Relaxed structures from a DFT study of Mn on Ga's site at the coherent twin boundary on (111) in GaAs (F-43m)

They can include metastable forms and reference structures, such as a clean host or a free molecule. Learned potentials proposed many of the starting structures, and made any amorphous part.

A guest at one site (As120Ga119Mn, charge -1, net moment 5 μB), relaxed in r2SCAN:
240
Lattice="12.0237 -6.9419 0 0 13.8838 0 0 0 32.7543" pbc="T T T"
As 6.011 -3.47 2.434
As 10.027 -3.478 2.429
As 3.999 -0.002 2.429
As 8.016 0 2.436
As 1.998 3.464 2.429
As 6.013 3.472 2.434
As 10.023 3.48 2.429
As 0 6.941 2.434
As 4.008 6.942 2.436
As 8.025 6.94 2.429
As 2.002 10.422 2.429
As 0 0 2.472
Ga 8.021 -4.63 3.241
Ga 6.004 -1.152 3.243
Ga 10.021 -1.166 3.243
Ga 4.005 2.312 3.241
Ga 8.024 2.319 3.243
Ga 2.004 5.776 3.243
Ga 6.021 5.79 3.243
Ga 0.001 9.261 3.241
Ga 4.001 9.261 3.243
Ga 1.985 -1.145 3.267
Ga 0.001 2.292 3.267
Ga 10.04 5.797 3.267
As 8.018 -4.628 5.703
As 2.015 -1.163 5.723
As 6.012 -1.158 5.704
As 10.022 -1.156 5.704
As 0 2.327 5.723
As 4.007 2.313 5.703
As 8.015 2.315 5.704
As 2.003 5.786 5.704
As 6.012 5.783 5.704
As 10.009 5.779 5.723
As 0 9.258 5.703
As 4.01 9.257 5.704
Ga 10.022 -5.785 6.529
Ga 4.014 -2.317 6.538
Ga 8.018 -2.314 6.523
Ga 2.003 1.156 6.529
Ga 6.012 1.156 6.523
Ga 10.02 1.159 6.523
Ga 0.001 4.635 6.538
Ga 4.007 4.628 6.523
Ga 8.011 4.625 6.538
Ga 2.005 8.101 6.523
Ga 6.014 8.098 6.523
Ga 0.001 11.572 6.529
As 10.019 -5.784 9.002
As 4.012 -2.316 9.008
As 8.017 -2.314 8.998
As 2.005 1.158 9.002
As 6.011 1.156 8.998
As 10.019 1.158 8.998
As 0 4.633 9.008
As 4.007 4.628 8.998
As 8.012 4.626 9.008
As 2.005 8.1 8.998
As 6.012 8.098 8.998
As 0 11.569 9.002
Ga 8.015 -4.628 9.818
Ga 2.005 -1.158 9.819
Ga 6.015 -1.157 9.82
Ga 10.018 -1.155 9.82
Ga 0 2.315 9.819
Ga 4.008 2.314 9.818
Ga 8.014 2.311 9.82
Ga 2.005 5.787 9.82
Ga 6.009 5.785 9.82
Ga 10.019 5.784 9.819
Ga 0 9.255 9.818
Ga 4.009 9.253 9.82
As 8.015 -4.627 12.273
As 2.004 -1.157 12.274
As 6.013 -1.156 12.275
As 10.019 -1.156 12.275
As 0 2.314 12.274
As 4.009 2.315 12.273
As 8.016 2.313 12.275
As 2.005 5.786 12.275
As 6.011 5.786 12.275
As 10.02 5.785 12.274
As 0 9.255 12.273
As 4.008 9.255 12.275
Ga 6.011 -3.471 13.09
Ga 10.02 -3.471 13.09
Ga 0 0 13.091
Ga 4.008 0 13.09
Ga 8.016 0 13.094
Ga 2.004 3.471 13.09
Ga 6.012 3.471 13.091
Ga 10.02 3.471 13.09
Ga 0 6.941 13.091
Ga 4.008 6.942 13.094
Ga 8.016 6.942 13.09
Ga 2.004 10.413 13.09
As 6.012 -3.471 15.545
As 10.02 -3.471 15.545
As 0 0 15.546
As 4.008 0 15.545
As 8.016 0 15.548
As 2.004 3.471 15.545
As 6.012 3.471 15.545
As 10.02 3.471 15.545
As 0 6.941 15.545
As 4.008 6.942 15.548
As 8.016 6.942 15.545
As 2.004 10.413 15.545
Ga 10.02 -5.785 16.365
Ga 4.007 -2.314 16.365
Ga 8.015 -2.315 16.365
Ga 2.004 1.157 16.365
Ga 6.011 1.157 16.365
Ga 10.02 1.157 16.365
Ga 0 4.627 16.365
Ga 4.008 4.627 16.365
Ga 8.016 4.628 16.365
Ga 2.003 8.099 16.365
Ga 6.012 8.099 16.365
Ga 0 11.57 16.365
As 10.02 -5.785 18.818
As 4.008 -2.314 18.818
As 8.015 -2.315 18.817
As 2.004 1.157 18.818
As 6.012 1.158 18.817
As 10.021 1.157 18.817
As 0 4.627 18.818
As 4.009 4.627 18.817
As 8.016 4.628 18.818
As 2.003 8.099 18.817
As 6.012 8.1 18.817
As 0 11.57 18.818
Ga 8.016 -4.628 19.639
Ga 2.003 -1.157 19.638
Ga 6.012 -1.156 19.637
Ga 10.019 -1.158 19.637
Ga 0 2.313 19.638
Ga 4.008 2.314 19.639
Ga 8.016 2.313 19.637
Ga 2.004 5.784 19.637
Ga 6.012 5.786 19.637
Ga 10.02 5.785 19.638
Ga 0 9.256 19.639
Ga 4.007 9.255 19.637
As 8.015 -4.628 22.088
As 2.003 -1.157 22.088
As 6.011 -1.155 22.085
As 10.018 -1.158 22.086
As 0 2.313 22.088
As 4.009 2.314 22.088
As 8.018 2.313 22.085
As 2.005 5.784 22.086
As 6.012 5.787 22.085
As 10.021 5.785 22.088
As 0 9.255 22.088
As 4.006 9.255 22.085
Ga 6.008 -3.469 22.911
Ga 10.02 -3.472 22.916
Ga 0 0 22.92
Ga 4.007 0 22.916
Ga 8.015 0 22.916
Ga 2.003 3.47 22.916
Ga 6.015 3.473 22.911
Ga 10.02 3.471 22.916
Ga 0 6.938 22.911
Ga 4.008 6.942 22.916
Ga 8.016 6.941 22.916
Ga 2.003 10.413 22.916
As 6.005 -3.467 25.372
As 10.02 -3.474 25.378
As 0 0 25.382
As 4.006 0.001 25.378
As 8.016 0 25.379
As 2.004 3.468 25.378
As 6.02 3.475 25.371
As 10.022 3.472 25.378
As 0 6.933 25.372
As 4.008 6.942 25.379
As 8.018 6.943 25.378
As 2.002 10.414 25.378
Ga 8.008 -4.623 26.193
Ga 2.003 -1.156 26.214
Ga 6.009 -1.154 26.203
Ga 10.019 -1.161 26.203
Ga 0.001 2.313 26.214
Ga 4.017 2.319 26.193
Ga 8.02 2.315 26.203
Ga 2.005 5.781 26.203
Ga 6.015 5.788 26.203
Ga 10.021 5.786 26.214
Ga 0.001 9.246 26.193
Ga 4.005 9.257 26.203
As 8.004 -4.621 28.633
As 4.019 2.32 28.633
As 0 9.243 28.633
As 1.996 -1.152 28.659
As 6.007 -1.154 28.651
As 10.019 -1.163 28.651
As 0 2.305 28.659
As 8.021 2.317 28.65
As 2.004 5.779 28.651
As 6.017 5.788 28.651
As 10.028 5.79 28.659
As 4.002 9.259 28.65
Ga 9.998 -5.772 29.484
Ga 3.999 -2.309 29.474
Ga 8.009 -2.314 29.468
Ga 2.027 1.17 29.484
Ga 6.016 1.163 29.468
Ga 10.023 1.151 29.468
Ga 0 4.618 29.474
Ga 4.015 4.628 29.468
Ga 8.025 4.633 29.474
Ga 2.001 8.093 29.468
Ga 6.008 8.105 29.468
Ga 0 11.544 29.484
As 9.995 -5.77 31.908
As 3.994 -2.306 31.925
As 8.002 -2.303 31.92
As 10.018 1.139 31.92
As 2.029 1.172 31.908
As 6.029 1.164 31.92
As 0 4.612 31.926
As 4.022 4.639 31.92
As 8.03 4.636 31.925
As 2.007 8.081 31.92
As 5.995 8.106 31.92
As 0 11.541 31.908
Ga 5.999 -3.463 32.728
Ga 9.997 -3.484 32.716
Mn 0 0 32.739
Ga 4.008 0.027 32.716
Ga 8.016 0 32.732
Ga 2.028 3.458 32.716
Ga 6.025 3.479 32.728
Ga 10.043 3.458 32.716
Ga 0 6.927 32.728
Ga 4.008 6.942 32.732
Ga 8.016 6.969 32.716
Ga 1.981 10.4 32.716
